Computed properties of Fr2NaH3 (I4/mmm)

This crystal was derived from Fr2RbH3 (I4/mmm; itself a constructed crystal) by replacing Rb by Na.

Structure relaxed by r2SCAN in our DFT code. Also run on that structure: the hybrid HSE06 (our DFT code). Relaxed separately: PBEsol (VASP).

Computing times, on virtual CPUs of a shared AMD EPYC server
Method | k-points | One run
r2SCAN (our DFT code) | 6×6×6 | 38 s on 1 CPU
PBEsol (VASP) | 6×6×6 | not given
TASK (VASP) | 6×6×6 | not given
HSE06 (our DFT code) | 3×3×3 | 38 s on 1 CPU
DD-r2SCANH (our DFT code) | 3×3×3 | 62 s on 1 CPU
One run is the wall time to compute the 6-atom cell from scratch, at fixed geometry with those k-points, plus any analysis of its bands, orbitals and charges, which differs between methods. One run of DD-r2SCANH (our DFT code) leaves out the run for its permittivity.

Band gap (eV): r2SCAN gives 2.84, HSE06 gives 3.27, PBEsol gives 2.30
Formation energy (eV/atom): r2SCAN gives −0.129, PBEsol gives −0.067
Volume per atom (Å³): r2SCAN gives 27.80, PBEsol gives 26.01
Bulk modulus (GPa): PBEsol gives 10
Harmonic-mean electron mass (m_e): r2SCAN gives 0.713, PBEsol gives 0.627
Harmonic-mean hole mass (m_e): r2SCAN gives 2.35, PBEsol gives 2.04

In r2SCAN the gap is indirect; the valence edge is mainly H s; the conduction edge is mainly Fr s and Na s. TASK in the program VASP disagrees on the harmonic-mean hole mass, giving 3.45 m_e. The hybrid DD-r2SCANH in our DFT code disagrees on the band gap, giving 4.52 eV. The machine-learned potential PET-MAD-S 1.6 has no result, as it relaxes the crystal to another structure.

At 0 K, r2SCAN finds it unstable, with imaginary vibration at the zone centre (down to 301i cm⁻¹).

data_Fr2NaH3
_symmetry_space_group_name_H-M 'I4/mmm'
_symmetry_Int_Tables_number 139
_cell_length_a 4.345
_cell_length_b 4.345
_cell_length_c 17.671
_cell_angle_alpha 90
_cell_angle_beta 90
_cell_angle_gamma 90
loop_
_atom_site_label
_atom_site_fract_x
_atom_site_fract_y
_atom_site_fract_z
H1 0 0 0.5
H2 0 0 0.131
Na1 0 0 0
Fr1 0 0 0.3369